Relaxed crystal structures

La10C4I15 (P-1), relaxed in r2SCAN+rVV10:
{"group": "P-1", "cell": {"a": 9.797, "b": 10.698, "c": 11.787, "alpha": 93.65, "beta": 114.47, "gamma": 109.3}, "sites": [["La", "2i", 0.2183, 0.612, 0.7389], ["La", "2i", 0.292, 0.9315, 0.9552], ["La", "2i", 0.3427, 0.249, 0.1665], ["La", "2i", 0.4013, 0.9613, 0.6551], ["La", "2i", 0.4702, 0.3143, 0.8938], ["C", "2i", 0.4522, 0.861, 0.8328], ["C", "2i", 0.4818, 0.7987, 0.937], ["I", "1a", 0, 0, 0], ["I", "2i", 0.0629, 0.3383, 0.2242], ["I", "2i", 0.1012, 0.688, 0.4607], ["I", "2i", 0.1421, 0.0533, 0.6998], ["I", "2i", 0.2009, 0.4049, 0.9363], ["I", "2i", 0.2795, 0.7626, 0.1797], ["I", "2i", 0.3559, 0.1306, 0.4152], ["I", "2i", 0.4024, 0.4644, 0.639]]}

Ti4GaC2 (Cmcm), relaxed in r2SCAN+rVV10:
{"group": "Cmcm", "cell": {"a": 3.146, "b": 10.459, "c": 10.984}, "sites": [["Ti", "4a", 0, 0, 0], ["Ti", "4c", 0, 0.4164, 0.25], ["Ti", "8f", 0, 0.2593, 0.6045], ["Ga", "4c", 0, 0.1105, 0.25], ["C", "8f", 0, 0.3653, 0.0593]]}

V5GaC2 (Immm), relaxed in r2SCAN+rVV10:
{"group": "Immm", "cell": {"a": 3.049, "b": 5.376, "c": 10.973}, "sites": [["V", "2a", 0, 0, 0], ["V", "8l", 0, 0.2539, 0.3477], ["Ga", "2d", 0.5, 0, 0.5], ["C", "4i", 0, 0, 0.1979]]}

Nb3SiC (Cmcm), relaxed in r2SCAN+rVV10:
{"group": "Cmcm", "cell": {"a": 3.33, "b": 10.389, "c": 8.279}, "sites": [["Nb", "4c", 0, 0.0564, 0.25], ["Nb", "8f", 0, 0.3639, 0.0545], ["Si", "4c", 0, 0.7455, 0.25], ["C", "4a", 0, 0, 0]]}

Zr2Nb2C3 (C2/m), relaxed in r2SCAN+rVV10:
{"group": "C2/m", "cell": {"a": 10.943, "b": 3.266, "c": 5.534, "beta": 103.98}, "sites": [["Zr", "4i", 0.3804, 0, 0.1383], ["Nb", "4i", 0.14, 0, 0.3545], ["C", "2a", 0, 0, 0], ["C", "4i", 0.2511, 0, 0.746]]}

TaVC (P3m1), relaxed in r2SCAN+rVV10:
{"group": "P3m1", "cell": {"a": 3.004, "c": 4.713}, "sites": [["Ta", "1a", 0, 0, 0], ["V", "1b", "1/3", "2/3", 0.4937], ["C", "1c", "2/3", "1/3", 0.7233]]}

Ti4GaC2 (P63/mmc), relaxed in r2SCAN+rVV10:
{"group": "P6_3/mmc", "cell": {"a": 3.066, "c": 22.918}, "sites": [["Ti", "4f", "1/3", "2/3", 0.0549], ["Ti", "4e", 0, 0, 0.1544], ["Ga", "2c", "1/3", "2/3", 0.25], ["C", "4f", "2/3", "1/3", 0.105]]}

Zr2Nb2C3 (R-3m), relaxed in r2SCAN+rVV10:
{"group": "R-3m", "cell": {"a": 3.241, "c": 31.082}, "sites": [["Zr", "6c", 0, 0, 0.2902], ["Nb", "6c", 0, 0, 0.1271], ["C", "3a", 0, 0, 0], ["C", "6c", 0, 0, 0.4239]]}

V5GaC2 (P63/mmc), relaxed in r2SCAN+rVV10:
{"group": "P6_3/mmc", "cell": {"a": 2.856, "c": 26.205}, "sites": [["V", "2a", 0, 0, 0], ["V", "4f", "1/3", "2/3", 0.0829], ["V", "4e", 0, 0, 0.1701], ["Ga", "2c", "1/3", "2/3", 0.25], ["C", "4f", "2/3", "1/3", 0.1266]]}

V5GaC2 (Cmcm), no spin, relaxed in r2SCAN+rVV10:
{"group": "Cmcm", "cell": {"a": 2.941, "b": 4.898, "c": 25.587}, "sites": [["V", "4a", 0, 0, 0], ["V", "8f", 0, 0.4853, 0.0798], ["V", "8f", 0, 0.152, 0.1682], ["Ga", "4c", 0, 0.4925, 0.25], ["C", "8f", 0, 0.8182, 0.125]]}

TaVC (P2/m), relaxed in r2SCAN+rVV10:
{"group": "P2/m", "cell": {"a": 5.13, "b": 3.024, "c": 4.74, "beta": 86.44}, "sites": [["Ta", "2m", 0.313, 0, 0.2724], ["V", "2n", 0.8212, 0.5, 0.2326], ["C", "1a", 0, 0, 0], ["C", "1e", 0.5, 0.5, 0]]}
